Relaxed structures from a DFT study of these cases:
- a Ga vacancy near the interface of amorphous SiO2 on amorphous InGaZnO4
- a Ga vacancy with added H near the interface of amorphous SiO2 on amorphous InGaZnO4

They can include metastable forms and reference structures, such as a clean host or a free molecule. Learned potentials proposed many of the starting structures, and made any amorphous part.

A periodic cell (Ga19In20O150Si35Zn20, charge -1, net moment 2 μB), relaxed in r2SCAN:
244
Lattice="11 0 0 0 11 0 0 0 26.3236" pbc="T T T"
Si 9.343 10.076 0.088
O 9.873 0.547 0.277
O 7.679 10.039 0.253
O 6.839 2.005 0.488
Zn 8.974 2.139 0.621
O 4.674 3.799 0.624
Zn 0.5 5.895 0.566
O 1.537 7.629 0.56
Ga 6.351 0.264 0.702
O 2.092 2.599 0.741
In 5.431 5.89 0.959
O 9.61 6.058 1.053
O 6.8 7.446 1.083
O 3.046 10.627 1.072
O 9.98 9.033 1.171
Zn 3.008 4.028 1.951
In 8.684 7.547 2.089
Ga 0.683 8.762 2.08
In 2.015 1.109 2.224
O 9.2 3.209 2.189
O 1.128 4.917 2.213
O 5.875 10.965 2.425
Zn 4.18 9.664 2.551
O 4.305 5.543 2.702
O 0.702 10.574 2.823
Ga 10.784 3.772 2.872
O 2.314 8.548 3.036
O 6.084 3.046 3.199
O 3.251 2.633 3.309
O 10.651 7.614 3.265
O 0.653 2.276 3.534
Zn 7.924 2.691 3.517
O 3.362 0.026 3.698
Zn 3.55 7.154 3.693
O 8.08 8.739 3.692
Ga 5.59 4.689 3.826
O 7.073 5.819 3.811
Zn 7.304 10.465 3.764
In 5.005 1.392 3.914
O 4.99 8.45 3.91
Zn 0.687 6.146 4.007
O 8.559 0.955 4.185
Ga 1.898 9.972 4.347
O 10.271 4.75 4.421
In 10.636 0.779 4.639
Zn 6.63 7.604 4.617
Ga 2.46 2.345 5.009
O 2.354 6.324 4.969
In 9.733 8.489 5.123
O 6.169 0.141 5.247
O 0.192 9.863 5.288
In 8.382 5.205 5.429
O 4.878 4.893 5.515
O 1.686 0.792 5.587
O 7.344 3.405 5.655
Zn 4.852 9.551 5.7
O 4.217 2.146 5.751
O 2.774 9.135 5.794
O 1.796 3.776 5.961
O 8.294 7.212 5.953
Zn 10.893 3.793 6.137
Ga 3.136 5.038 6.247
In 7.87 1.236 6.314
O 10.033 2.044 6.252
O 0.106 7.183 6.274
Ga 1.888 7.655 6.495
O 5.951 8.107 6.54
O 8.595 9.963 6.561
Ga 5.766 3.81 6.846
O 9.675 4.963 7.113
Ga 4.561 1.295 7.359
O 3.109 6.524 7.401
Ga 7.592 8.552 7.355
O 4.38 10.469 7.434
In 2.121 10.594 7.36
O 6.191 2.115 7.629
O 3.893 4.016 7.747
Zn 5.084 6.818 7.716
O 6.382 5.292 7.875
Ga 10.218 6.616 7.854
Zn 10.613 1.787 8.122
O 1.609 8.623 8.198
Zn 9.655 10.189 8.239
O 2.939 1.424 8.308
O 0.402 0.058 8.425
O 8.671 1.113 8.358
O 9.105 7.964 8.446
Ga 2.547 3.184 8.646
O 0.695 3.282 8.805
O 0.527 6.08 9.047
O 6.995 9.338 9.008
O 9.079 5.135 9.232
O 4.525 7.845 9.319
In 4.966 9.88 9.422
Ga 7.331 1.413 9.537
Ga 7.248 5.038 9.479
In 2.367 7.061 9.453
O 5.624 0.82 9.915
Ga 10.781 4.534 9.898
Zn 0.949 9.515 9.906
O 6.953 3.288 10.117
O 2.953 10.172 10.163
O 9.993 9.871 10.283
O 3.227 2.955 10.458
O 3.609 5.738 10.487
In 8.308 8.498 10.479
Zn 5.123 2.635 10.601
O 6.691 6.359 10.694
In 2.545 0.993 10.854
Ga 4.944 6.916 10.902
O 8.354 1.06 11.191
O 1.486 8.058 11.216
O 9.845 3.571 11.294
Ga 10.119 0.362 11.391
O 0.642 1.316 11.445
O 0.907 4.935 11.407
O 9.221 7.028 11.604
Zn 2.861 4.46 11.657
In 7.974 2.98 12.104
O 7.188 9.229 12.101
O 4.474 8.173 12.165
O 5.798 2.301 12.392
In 0.12 6.808 12.369
Zn 7.731 6.415 12.626
O 3.441 1.11 12.829
Zn 0.114 3.784 12.762
Zn 7.753 10.959 12.918
O 7.303 4.628 13.067
In 2.513 8.551 13.109
O 9.772 10.539 13.054
O 4.181 4.883 13.201
Ga 5.738 8.931 13.299
Si 4.986 1.279 13.406
O 2.103 6.472 13.481
O 5.796 10.864 13.467
O 1.955 3.82 13.647
O 10.251 5.367 13.691
O 0.341 8.376 13.734
O 8.187 1.802 13.935
O 1.334 10.62 13.861
O 10.769 2.336 13.97
Si 2.836 5.178 14.085
O 6.67 7.46 14.12
Si 10.889 9.884 14.06
In 1.821 1.642 14.186
In 5.758 3.927 14.262
O 3.992 9.061 14.566
O 4.897 2.125 14.77
Si 9.41 2.314 14.88
Si 9.714 5.277 15.209
O 9.072 3.8 15.428
O 8.599 6.406 15.531
Si 6.974 6.637 15.527
O 3.233 5.389 15.621
O 10.23 9.917 15.55
O 6.172 5.275 15.681
Si 4.012 9.627 16.098
O 9.729 1.403 16.171
O 2.033 2.011 16.151
O 0.006 5.425 16.184
O 5.346 10.52 16.241
O 2.711 10.501 16.484
O 7.86 10.66 16.53
Si 9.456 10.867 16.595
O 6.536 7.515 16.828
Si 6.473 0.11 17.216
Si 2.454 0.932 17.242
O 4.386 3.631 17.17
Si 3.545 4.994 17.154
O 4.114 8.446 17.186
O 6.29 1.718 17.388
Si 0.528 5.352 17.695
O 2.069 4.846 17.829
Si 5.242 7.469 17.808
Si 4.96 2.405 18.028
O 4.46 6.063 17.96
O 3.796 1.29 18.095
O 9.979 10.612 18.1
O 0.463 6.864 18.298
O 1.308 0.78 18.368
O 10.549 4.394 18.558
O 6.392 10.498 18.71
Si 10.888 0.55 19.061
O 10.063 1.919 19.311
O 5.79 7.997 19.257
O 5.343 2.942 19.514
O 2.53 7.996 19.567
Si 1.096 7.254 19.721
Si 10.316 3.421 19.821
Si 5.849 9.522 19.856
O 4.31 9.841 20.264
O 3.088 3.843 20.54
O 0.142 10.863 20.492
O 1.33 5.899 20.554
O 0.128 8.247 20.551
O 9.057 3.94 20.717
O 0.619 3.407 20.777
Si 4.676 3.716 20.753
Si 3.294 8.72 20.805
O 5.218 5.238 20.885
Si 1.747 4.476 21.16
O 6.71 9.749 21.195
Si 0.58 9.587 21.357
O 4.029 7.567 21.685
O 2.169 9.495 21.665
O 4.953 2.912 22.123
Si 5.011 6.338 22.052
Si 8.793 3.903 22.311
O 6.485 6.892 22.332
O 7.532 2.959 22.638
O 1.916 4.758 22.744
Si 6.814 10.298 22.731
O 8.903 7.986 22.78
O 10.889 9.68 22.795
O 6.098 0.739 22.945
O 10.149 3.424 23.04
O 8.519 5.377 22.953
O 8.406 10.57 22.984
Si 6.107 2.341 23.094
Si 7.84 6.844 23.171
O 4.384 5.572 23.36
Si 9.437 9.399 23.393
O 6.271 9.191 23.743
Si 2.914 5.158 23.946
O 5.757 2.804 24.609
Si 10.591 3.516 24.598
O 0.768 2.429 24.8
O 2.421 6.491 24.756
O 7.592 6.893 24.779
O 2.967 3.822 24.875
O 9.597 9.328 24.99
O 3.014 1.033 25.136
O 10.939 5.02 25.152
O 2.862 9.246 25.167
O 9.185 3.253 25.396
Si 2.251 2.464 25.456
In 6.326 8.508 25.649
In 8.725 5.341 25.707
Si 2.768 7.719 25.788
Si 3.47 10.62 25.84
O 5.112 10.469 25.897
Si 5.984 3.26 26.152
O 6.868 4.629 26.288
O 4.315 7.432 26.304

A periodic cell (Ga19In20O150Si35Zn20, charge +4, net moment 1 μB), relaxed in r2SCAN:
244
Lattice="11 0 0 0 11 0 0 0 26.3236" pbc="T T T"
Si 9.368 10.117 0.064
O 7.672 10.001 0.156
O 4.668 10.282 0.35
O 6.755 1.914 0.388
O 9.81 0.559 0.554
Zn 8.879 2.163 0.589
O 4.687 3.775 0.594
Zn 0.506 5.774 0.587
O 1.592 7.452 0.558
Ga 6.324 0.175 0.738
O 2.102 2.537 0.732
O 1.973 10.398 0.817
In 5.493 5.814 0.958
O 9.609 5.978 1.058
O 10.053 9.026 1.097
O 6.787 7.452 1.167
Ga 0.9 8.809 1.846
Zn 3.061 3.911 1.902
In 8.76 7.578 1.981
In 1.805 1.039 2.164
O 9.188 3.141 2.23
O 1.093 4.775 2.275
Zn 4.526 9.519 2.45
O 6.116 10.93 2.533
O 4.365 5.458 2.709
O 2.544 8.511 2.86
Ga 10.744 3.67 2.985
O 10.839 7.559 3.156
O 0.662 10.38 3.158
O 6.108 2.944 3.258
O 3.443 10.984 3.256
Zn 7.916 2.45 3.439
O 3.217 2.603 3.352
O 0.627 2.161 3.643
Zn 3.611 7.065 3.624
Ga 5.596 4.591 3.843
O 8.167 8.588 3.771
In 4.977 1.304 3.878
Zn 0.784 6.012 3.873
O 7.09 5.69 3.979
O 5.066 8.361 4.001
Zn 7.331 10.322 3.954
Ga 2.2 9.909 4.158
O 8.547 0.841 4.316
O 10.301 4.612 4.602
Zn 6.695 7.48 4.646
In 10.634 0.587 4.74
O 2.417 6.198 4.929
In 9.935 8.211 4.941
Ga 2.39 2.271 4.977
O 6 0.023 5.334
O 1.814 0.562 5.44
O 4.862 4.747 5.535
In 8.375 5.054 5.519
O 2.73 9.023 5.689
O 4.188 2.047 5.776
O 7.287 3.248 5.821
Zn 4.901 9.314 5.807
O 10.864 9.787 5.854
O 1.826 3.576 6.236
Ga 3.145 4.961 6.21
O 0.213 6.945 6.221
O 8.575 7.092 6.151
Zn 10.822 3.671 6.349
In 7.836 1.217 6.396
O 10.073 1.869 6.37
Ga 1.945 7.524 6.453
O 6.071 7.87 6.631
Ga 5.64 3.549 6.8
O 8.271 10.207 6.917
Ga 4.513 0.904 7.195
In 1.985 10.448 7.26
O 3.171 6.417 7.399
O 9.355 4.781 7.479
Ga 7.585 8.573 7.484
O 4.289 10.129 7.562
O 5.991 1.823 7.737
Ga 10.099 6.587 7.68
Zn 10.039 9.829 7.658
O 3.924 3.914 7.829
Zn 5.238 6.625 7.894
O 6.434 4.86 8.055
O 2.895 1.199 8.23
O 1.621 8.541 8.173
Zn 10.349 1.637 8.32
Ga 2.385 2.971 8.337
O 9.261 8.09 8.448
O 8.376 2.01 8.491
O 0.328 10.98 8.511
O 0.577 3.16 8.734
Ga 8.017 3.958 8.759
O 0.397 6.025 8.96
O 6.912 9.109 9.183
In 2.369 6.886 9.374
Ga 6.811 1.446 9.515
O 4.481 7.561 9.49
Zn 4.872 4.044 9.633
In 4.89 9.58 9.645
Ga 10.869 4.493 9.857
Zn 0.969 9.495 9.924
O 6.592 3.212 10.133
O 5.357 0.539 10.187
O 3.131 3.004 10.184
O 9.121 4.117 10.269
O 3.735 5.481 10.532
In 8.464 8.748 10.479
In 3.07 1.032 10.61
O 2.832 10.036 10.587
O 10.213 9.892 10.652
O 1.552 7.884 11.091
O 8.449 1.163 11.196
O 7.069 5.555 11.299
O 6.635 6.847 11.284
O 0.748 4.843 11.448
Ga 4.729 6.813 11.378
Ga 10.247 0.511 11.503
O 0.926 1.283 11.629
Zn 2.644 4.247 11.55
O 9.23 7.172 11.58
In 7.826 3.083 11.903
O 4.706 8.591 11.975
In 0.188 6.866 12.297
O 7.516 9.386 12.382
O 7.508 5.2 12.496
O 3.524 1.082 12.724
In 2.72 8.986 12.661
O 5.731 2.783 12.828
Zn 7.89 0.274 12.995
O 4.508 5.915 13.122
Zn 0.515 4.098 13.269
Zn 8.463 7.847 13.279
O 9.873 10.942 13.283
O 5.96 0.159 13.433
Si 4.963 1.442 13.426
Ga 5.818 9.205 13.392
O 2.484 4.38 13.502
O 2.1 7.077 13.567
In 1.601 1.236 13.684
O 10.293 5.508 13.685
O 10.356 8.305 13.657
O 8.326 2.197 13.773
O 1.285 10.135 13.766
Si 3.086 5.867 13.932
O 10.962 2.514 14.096
Si 10.699 9.793 14.112
O 6.795 7.864 14.353
O 4.14 9.306 14.428
In 5.197 4.047 14.549
O 4.542 2.07 14.894
Si 9.498 2.512 14.866
O 6.574 5.261 15.206
Si 9.802 5.464 15.233
O 9.211 3.979 15.478
O 3.559 5.682 15.494
O 8.715 6.638 15.481
Si 7.073 6.732 15.527
O 2.344 1.939 15.561
O 10.286 9.971 15.655
Si 4.119 9.695 16.027
O 9.626 1.466 16.069
O 0.119 5.639 16.136
O 5.42 10.601 16.29
O 2.795 10.536 16.436
Si 9.469 10.96 16.645
O 7.886 10.682 16.674
O 4.574 3.852 16.881
Si 2.552 1.048 16.97
O 6.583 7.279 16.953
O 4.213 8.42 16.994
Si 3.616 5.177 17.067
Si 6.502 0.208 17.315
O 6.334 1.838 17.323
O 2.137 4.849 17.589
Si 0.621 5.47 17.655
O 1.224 1.184 17.849
O 3.776 1.589 17.862
Si 5.024 2.615 17.884
Si 5.26 7.527 17.852
O 4.429 6.146 18.049
O 10.071 10.764 18.116
O 0.656 6.955 18.276
O 10.641 4.508 18.494
O 6.314 10.713 18.838
Si 0.057 0.765 18.912
O 5.766 8.18 19.241
O 10.155 2.048 19.284
O 5.312 3.234 19.334
O 2.611 8.029 19.679
Si 10.402 3.555 19.787
Si 1.125 7.384 19.754
Si 5.795 9.661 19.95
O 0.67 0.058 20.214
O 3.158 4.23 20.425
O 0.131 8.478 20.406
O 4.257 9.943 20.374
O 0.728 3.503 20.7
Si 4.726 3.958 20.657
O 9.152 4.083 20.688
O 1.189 6.057 20.668
O 5.398 5.413 20.907
Si 3.304 8.775 20.949
Si 1.774 4.633 21.139
Si 0.636 9.794 21.227
O 6.633 9.758 21.32
O 4.093 7.648 21.813
O 2.124 9.478 21.802
O 4.961 3.039 21.961
Si 5.09 6.421 22.139
Si 8.836 3.975 22.27
O 7.531 3.074 22.54
O 6.523 7.029 22.537
O 10.691 10.084 22.484
O 1.964 4.717 22.734
O 8.972 8.111 22.843
Si 6.656 10.392 22.835
O 6.001 0.87 22.857
Si 6.087 2.465 22.969
O 10.163 3.411 23.006
O 8.607 5.443 22.988
Si 7.96 6.922 23.223
O 8.227 10.639 23.161
Si 9.435 9.598 23.343
O 4.443 5.532 23.364
Si 2.992 5.027 23.925
O 5.972 9.463 23.962
O 5.761 2.917 24.503
Si 10.609 3.42 24.559
O 0.766 2.32 24.793
O 3.018 3.65 24.805
O 2.451 6.29 24.804
O 7.735 6.966 24.849
O 9.811 9.598 24.921
O 2.881 9.055 25.14
O 3.019 0.891 25.219
O 10.944 4.912 25.179
Si 2.259 2.346 25.433
O 9.186 3.175 25.352
In 6.304 8.408 25.648
In 8.762 5.284 25.659
Si 2.814 7.54 25.765
Si 3.121 10.438 25.975
Si 5.97 3.231 26.068
O 6.92 4.558 26.3
O 4.375 7.298 26.274

A periodic cell (Ga19In20O150Si35Zn20, charge +3), relaxed in r2SCAN:
244
Lattice="11 0 0 0 11 0 0 0 26.3236" pbc="T T T"
Si 9.341 10.11 0.107
O 7.642 9.991 0.189
O 4.651 10.276 0.341
O 6.726 1.906 0.38
O 9.785 0.554 0.569
Zn 8.856 2.162 0.614
O 4.663 3.772 0.583
Zn 0.49 5.76 0.587
O 1.576 7.448 0.559
Ga 6.301 0.177 0.741
O 2.094 2.529 0.739
O 1.958 10.396 0.82
In 5.475 5.806 0.943
O 9.595 5.967 1.065
O 10.029 9.019 1.138
O 6.764 7.443 1.18
Zn 3.048 3.905 1.91
Ga 0.88 8.796 1.859
In 8.741 7.554 1.988
In 1.791 1.035 2.169
O 9.169 3.135 2.262
O 1.089 4.769 2.278
Zn 4.51 9.517 2.445
O 6.095 10.922 2.531
O 4.365 5.456 2.705
O 2.535 8.508 2.859
Ga 10.731 3.671 2.987
O 6.1 2.936 3.233
O 10.844 7.544 3.163
O 0.658 10.372 3.167
O 3.435 10.987 3.255
O 3.216 2.605 3.364
Zn 7.916 2.478 3.515
O 0.628 2.165 3.646
Zn 3.608 7.063 3.618
Ga 5.6 4.581 3.827
O 8.16 8.57 3.776
In 4.979 1.299 3.885
Zn 0.788 6 3.885
Zn 7.337 10.317 3.925
O 7.089 5.692 3.993
O 5.049 8.368 3.993
Ga 2.201 9.907 4.161
O 8.553 0.819 4.323
O 10.299 4.625 4.604
Zn 6.665 7.482 4.632
In 10.637 0.59 4.739
O 2.43 6.187 4.928
In 9.94 8.206 4.935
Ga 2.397 2.258 4.989
O 6.031 0.012 5.317
O 1.803 0.552 5.445
O 4.865 4.715 5.519
In 8.368 5.073 5.547
O 2.735 9.028 5.691
O 4.178 2.011 5.78
O 7.317 3.23 5.753
Zn 4.923 9.337 5.811
O 10.818 9.794 5.857
Ga 3.164 4.954 6.211
O 0.232 6.947 6.207
O 8.587 7.118 6.187
O 1.843 3.571 6.257
Zn 10.831 3.676 6.337
In 7.848 1.201 6.391
O 10.089 1.875 6.361
Ga 1.966 7.522 6.45
O 6.073 7.871 6.607
Ga 5.685 3.564 6.791
O 8.238 10.227 7.054
Ga 4.521 0.928 7.242
In 2.013 10.45 7.273
O 3.191 6.41 7.393
O 9.4 4.79 7.463
Ga 7.617 8.515 7.478
O 4.308 10.141 7.567
O 6.026 1.847 7.701
Ga 10.145 6.592 7.685
Zn 10.05 9.842 7.676
O 3.968 3.908 7.845
O 6.528 4.911 7.933
Zn 5.263 6.63 7.896
O 2.903 1.21 8.247
O 1.636 8.533 8.165
Zn 10.378 1.64 8.31
Ga 2.399 2.983 8.342
O 8.412 2.041 8.465
O 9.326 8.095 8.457
O 0.357 10.984 8.507
Ga 8.044 3.989 8.738
O 0.593 3.159 8.76
O 0.432 6.009 8.952
O 6.902 8.889 9.204
In 2.376 6.878 9.369
Ga 6.874 1.473 9.489
O 4.476 7.562 9.486
Zn 4.854 3.986 9.685
In 4.921 9.587 9.659
Ga 10.881 4.497 9.876
Zn 0.993 9.49 9.928
O 5.449 0.535 10.126
O 6.629 3.263 10.059
O 3.125 3.003 10.195
O 9.116 4.171 10.26
O 3.737 5.47 10.515
In 8.517 8.749 10.472
O 2.863 10.039 10.575
In 2.977 1.042 10.668
O 10.247 9.903 10.671
O 1.576 7.88 11.093
O 8.51 1.206 11.172
Ga 4.687 6.841 11.356
O 6.625 6.776 11.383
Ga 10.289 0.528 11.525
O 0.761 4.86 11.456
Zn 2.654 4.254 11.569
O 6.898 5.483 11.588
O 9.211 7.141 11.586
O 0.971 1.277 11.655
In 7.825 3.095 11.891
O 4.724 8.623 11.941
In 0.188 6.88 12.297
O 7.528 9.414 12.317
O 7.781 5.305 12.532
O 3.55 1.156 12.727
O 5.754 2.839 12.665
In 2.731 9.001 12.68
Zn 7.904 0.292 12.959
O 4.492 5.991 13.091
O 5.978 0.186 13.333
Zn 0.54 4.129 13.304
Zn 8.499 7.933 13.272
O 9.866 10.955 13.285
Si 5.031 1.516 13.375
Ga 5.834 9.261 13.351
O 2.497 4.41 13.511
O 2.092 7.102 13.589
O 10.383 8.338 13.645
O 10.321 5.544 13.705
O 1.297 10.169 13.743
In 1.644 1.294 13.777
O 8.247 2.206 13.786
O 10.857 2.519 13.925
Si 3.1 5.899 13.932
Si 10.723 9.826 14.109
O 6.836 7.957 14.351
O 4.155 9.343 14.398
In 5.258 4.005 14.59
Si 9.476 2.524 14.819
O 4.738 2.085 14.854
O 6.631 5.33 14.982
Si 9.803 5.478 15.239
O 9.199 3.992 15.45
O 3.583 5.718 15.491
O 8.729 6.663 15.508
Si 7.092 6.777 15.469
O 2.012 1.944 15.652
O 10.306 9.992 15.654
O 9.657 1.492 16.034
Si 4.109 9.745 16
O 0.112 5.628 16.154
O 5.435 10.611 16.267
O 2.787 10.573 16.398
O 7.896 10.724 16.639
Si 9.483 10.994 16.628
Si 2.448 1.086 16.938
O 4.619 3.906 16.871
O 6.53 7.203 16.906
O 4.209 8.452 16.956
Si 3.611 5.196 17.054
Si 6.508 0.231 17.289
O 6.331 1.854 17.327
O 2.139 4.839 17.579
Si 0.621 5.448 17.665
O 3.733 1.635 17.774
Si 4.995 2.616 17.848
Si 5.231 7.54 17.815
O 1.274 1.087 18.038
O 4.376 6.184 18.057
O 10.04 10.773 18.112
O 0.642 6.934 18.291
O 10.644 4.486 18.507
O 6.329 10.719 18.814
Si 0.017 0.734 18.972
O 5.781 8.189 19.19
O 10.112 2.034 19.302
O 5.278 3.213 19.315
O 2.596 8.027 19.667
Si 10.383 3.535 19.797
Si 1.121 7.361 19.764
Si 5.804 9.663 19.916
O 0.512 0.033 20.327
O 4.264 9.932 20.343
O 3.138 4.18 20.444
O 0.127 8.432 20.452
Si 4.71 3.923 20.646
O 0.706 3.476 20.717
O 9.144 4.086 20.702
O 1.205 6.029 20.666
O 5.37 5.385 20.893
Si 3.306 8.772 20.925
Si 1.758 4.599 21.148
Si 0.617 9.746 21.285
O 6.633 9.751 21.297
O 4.091 7.637 21.786
O 2.141 9.482 21.788
O 4.967 3.005 21.949
Si 5.068 6.397 22.122
Si 8.831 3.956 22.284
O 7.531 3.044 22.54
O 6.504 6.992 22.524
O 10.742 9.97 22.603
O 1.933 4.699 22.744
Si 6.673 10.369 22.819
O 6.012 0.845 22.871
O 8.942 8.072 22.868
Si 6.086 2.443 22.969
O 10.157 3.398 23.02
O 8.583 5.414 23.014
O 8.25 10.612 23.13
Si 7.925 6.888 23.24
O 4.412 5.516 23.348
Si 9.422 9.546 23.387
Si 2.966 5.018 23.927
O 6.001 9.43 23.944
O 5.744 2.912 24.494
Si 10.584 3.408 24.582
O 0.743 2.303 24.811
O 2.995 3.642 24.808
O 2.44 6.289 24.801
O 7.688 6.932 24.863
O 9.746 9.545 24.971
O 2.86 9.052 25.138
O 3.002 0.886 25.218
O 10.938 4.894 25.194
Si 2.238 2.339 25.44
O 9.153 3.155 25.353
In 8.755 5.26 25.669
In 6.294 8.406 25.658
Si 2.796 7.537 25.766
Si 3.101 10.435 25.975
Si 5.949 3.224 26.062
O 6.901 4.547 26.301
O 4.357 7.298 26.273

A periodic cell (Ga19In20O150Si35Zn20, net moment 3 μB), relaxed in r2SCAN:
244
Lattice="11 0 0 0 11 0 0 0 26.3236" pbc="T T T"
O 6.902 4.617 0.019
O 4.322 7.426 0.007
Si 9.364 10.04 0.07
O 9.936 0.501 0.215
O 7.702 10.034 0.254
O 6.873 1.995 0.525
Zn 9.036 2.093 0.492
Zn 0.511 5.895 0.542
O 4.699 3.782 0.639
O 1.542 7.631 0.57
Ga 6.371 0.249 0.706
O 2.09 2.596 0.733
In 5.449 5.885 0.974
O 9.623 6.053 1.05
O 6.807 7.453 1.092
O 3.082 10.627 1.083
O 9.99 9.027 1.188
Zn 3.032 4.006 1.927
O 9.267 3.179 2.062
In 8.695 7.544 2.081
Ga 0.7 8.747 2.073
In 2.025 1.096 2.205
O 1.149 4.915 2.203
O 5.891 10.947 2.435
Zn 4.192 9.644 2.547
O 4.305 5.527 2.715
Ga 10.807 3.752 2.827
O 0.729 10.559 2.814
O 2.345 8.54 3.033
O 6.106 3.039 3.229
O 3.265 2.596 3.287
Zn 7.93 2.603 3.251
O 10.659 7.616 3.276
O 0.661 2.262 3.518
Zn 3.54 7.127 3.7
O 8.069 8.722 3.704
O 3.403 10.98 3.733
O 7.052 5.819 3.8
Zn 7.315 10.458 3.783
In 5.016 1.379 3.918
Ga 5.581 4.675 3.854
Zn 0.694 6.12 3.944
O 5.011 8.42 3.941
O 8.552 0.979 4.151
Ga 1.898 9.963 4.345
O 10.259 4.726 4.372
In 10.632 0.777 4.627
Zn 6.645 7.593 4.65
Ga 2.462 2.338 4.989
O 2.312 6.339 4.98
In 9.727 8.474 5.141
O 6.189 0.149 5.266
O 0.183 9.86 5.271
In 8.38 5.155 5.378
O 4.855 4.919 5.531
O 1.686 0.783 5.564
O 4.213 2.149 5.739
O 7.274 3.444 5.75
Zn 4.821 9.575 5.7
O 2.758 9.124 5.801
O 1.788 3.776 5.918
O 8.225 7.177 5.907
Zn 10.895 3.794 6.101
O 10.02 2.051 6.229
Ga 3.108 5.043 6.248
In 7.844 1.349 6.281
O 0.05 7.196 6.324
Ga 1.846 7.656 6.504
O 5.938 8.117 6.535
O 8.612 9.9 6.575
Ga 5.731 3.845 6.903
O 9.663 4.951 7.074
Ga 4.537 1.302 7.348
O 3.074 6.525 7.41
Ga 7.564 8.555 7.39
O 4.369 10.47 7.427
In 2.095 10.6 7.356
O 6.15 2.124 7.678
O 3.861 4.017 7.747
Zn 5.045 6.831 7.728
O 6.33 5.329 7.928
Ga 10.176 6.571 7.888
Zn 10.599 1.817 8.112
O 1.592 8.633 8.202
Zn 9.606 10.266 8.225
O 8.633 1.15 8.324
O 2.92 1.421 8.288
O 0.373 0.078 8.399
O 8.955 7.813 8.473
Ga 2.536 3.171 8.664
O 0.687 3.303 8.788
O 6.964 9.371 9.019
O 0.491 6.091 9.087
O 9.072 5.038 9.218
O 4.507 7.87 9.319
In 4.927 9.907 9.434
Ga 7.277 1.444 9.5
Ga 7.243 5.061 9.497
In 2.347 7.066 9.463
Ga 10.786 4.519 9.924
Zn 0.919 9.527 9.893
O 5.593 0.826 9.951
O 6.918 3.31 10.128
O 9.939 9.849 10.215
O 2.917 10.19 10.166
O 3.2 2.949 10.473
O 3.618 5.752 10.483
In 8.261 8.475 10.469
Zn 5.098 2.645 10.623
O 6.707 6.411 10.703
In 2.51 0.993 10.909
Ga 4.945 6.937 10.899
O 8.315 1.061 11.162
O 1.473 8.07 11.21
Ga 10.068 0.345 11.333
O 0.568 1.322 11.319
O 9.836 3.6 11.328
O 0.918 4.939 11.425
Zn 2.869 4.478 11.661
O 9.206 7.079 11.66
In 7.962 2.978 12.094
O 7.19 9.254 12.137
O 4.481 8.202 12.159
O 5.79 2.311 12.408
In 0.128 6.824 12.383
Zn 7.738 6.403 12.666
Zn 0.121 3.799 12.786
O 3.428 1.123 12.855
Zn 7.759 10.993 12.948
O 9.765 10.528 13.005
O 7.285 4.623 13.061
In 2.518 8.562 13.105
O 4.176 4.881 13.203
Ga 5.711 8.934 13.348
Si 4.978 1.29 13.415
O 2.112 6.483 13.486
O 5.802 10.875 13.465
O 1.951 3.829 13.684
O 10.252 5.391 13.693
O 0.376 8.415 13.723
O 1.325 10.683 13.829
O 8.2 1.802 13.927
O 10.783 2.336 13.97
Si 10.895 9.922 14.033
Si 2.839 5.189 14.099
O 6.669 7.47 14.129
In 1.845 1.672 14.272
In 5.752 3.932 14.279
O 4.007 9.078 14.564
O 4.883 2.127 14.784
Si 9.421 2.324 14.878
Si 9.721 5.293 15.215
O 9.074 3.814 15.408
O 8.602 6.421 15.531
Si 6.978 6.649 15.543
O 10.227 9.951 15.515
O 3.257 5.397 15.628
O 6.181 5.283 15.685
Si 4.026 9.645 16.105
O 9.735 1.422 16.174
O 2.007 2.036 16.234
O 0.014 5.438 16.183
O 5.367 10.525 16.239
O 2.73 10.536 16.462
O 7.872 10.672 16.525
Si 9.467 10.882 16.588
O 6.534 7.528 16.836
Si 6.489 0.119 17.223
O 4.402 3.636 17.183
Si 3.556 4.997 17.166
O 4.115 8.46 17.186
Si 2.467 0.932 17.29
O 6.305 1.727 17.389
Si 0.539 5.358 17.698
O 2.076 4.84 17.824
Si 5.239 7.483 17.82
Si 4.981 2.413 18.045
O 4.461 6.075 17.965
O 3.823 1.29 18.114
O 10.003 10.609 18.081
O 0.486 6.867 18.304
O 1.349 0.719 18.429
O 10.549 4.399 18.545
O 6.409 10.504 18.713
Si 10.896 0.53 19.074
O 10.09 1.915 19.288
O 5.789 8.012 19.265
O 5.368 2.948 19.528
O 2.546 8.025 19.565
Si 1.129 7.252 19.725
Si 10.324 3.419 19.803
Si 5.861 9.535 19.866
O 4.325 9.867 20.275
O 1.402 5.894 20.539
O 0.086 10.839 20.512
O 3.098 3.786 20.572
O 0.151 8.221 20.573
O 9.057 3.926 20.695
O 0.624 3.417 20.759
Si 4.691 3.712 20.769
Si 3.301 8.75 20.808
O 5.184 5.252 20.876
Si 1.766 4.463 21.161
O 6.729 9.756 21.202
Si 0.577 9.575 21.369
O 4.027 7.594 21.694
O 2.171 9.528 21.66
Si 4.998 6.353 22.045
O 5.003 2.931 22.145
Si 8.811 3.889 22.292
O 6.481 6.887 22.318
O 7.583 2.912 22.643
Si 6.822 10.287 22.743
O 1.916 4.754 22.751
O 8.9 7.958 22.77
O 10.897 9.647 22.815
O 8.505 5.353 22.944
O 6.109 0.729 22.969
O 10.194 3.45 22.998
O 8.414 10.543 23.021
Si 6.147 2.331 23.107
Si 7.832 6.821 23.158
O 4.382 5.587 23.361
Si 9.441 9.358 23.398
O 6.26 9.175 23.742
Si 2.921 5.158 23.947
O 5.813 2.801 24.63
Si 10.615 3.531 24.556
O 0.782 2.437 24.785
O 2.426 6.482 24.778
O 7.58 6.866 24.77
O 2.988 3.82 24.878
O 9.593 9.245 24.998
O 3.026 1.028 25.144
O 10.949 5.026 25.143
O 2.878 9.241 25.183
O 9.191 3.259 25.325
Si 2.262 2.463 25.447
In 6.341 8.495 25.641
In 8.738 5.337 25.695
Si 2.78 7.714 25.799
Si 3.492 10.617 25.842
O 5.133 10.465 25.901
Si 6.018 3.252 26.173
